Relaxed crystal structures

HfSiO4 (I41/amd), relaxed in r2SCAN0:
{"group": "I4_1/amd", "origin": 2, "cell": {"a": 6.555, "c": 5.94}, "sites": [["Hf", "4a", 0, 0.75, 0.125], ["Si", "4b", 0, 0.25, 0.375], ["O", "16h", 0, 0.0657, 0.195]]}
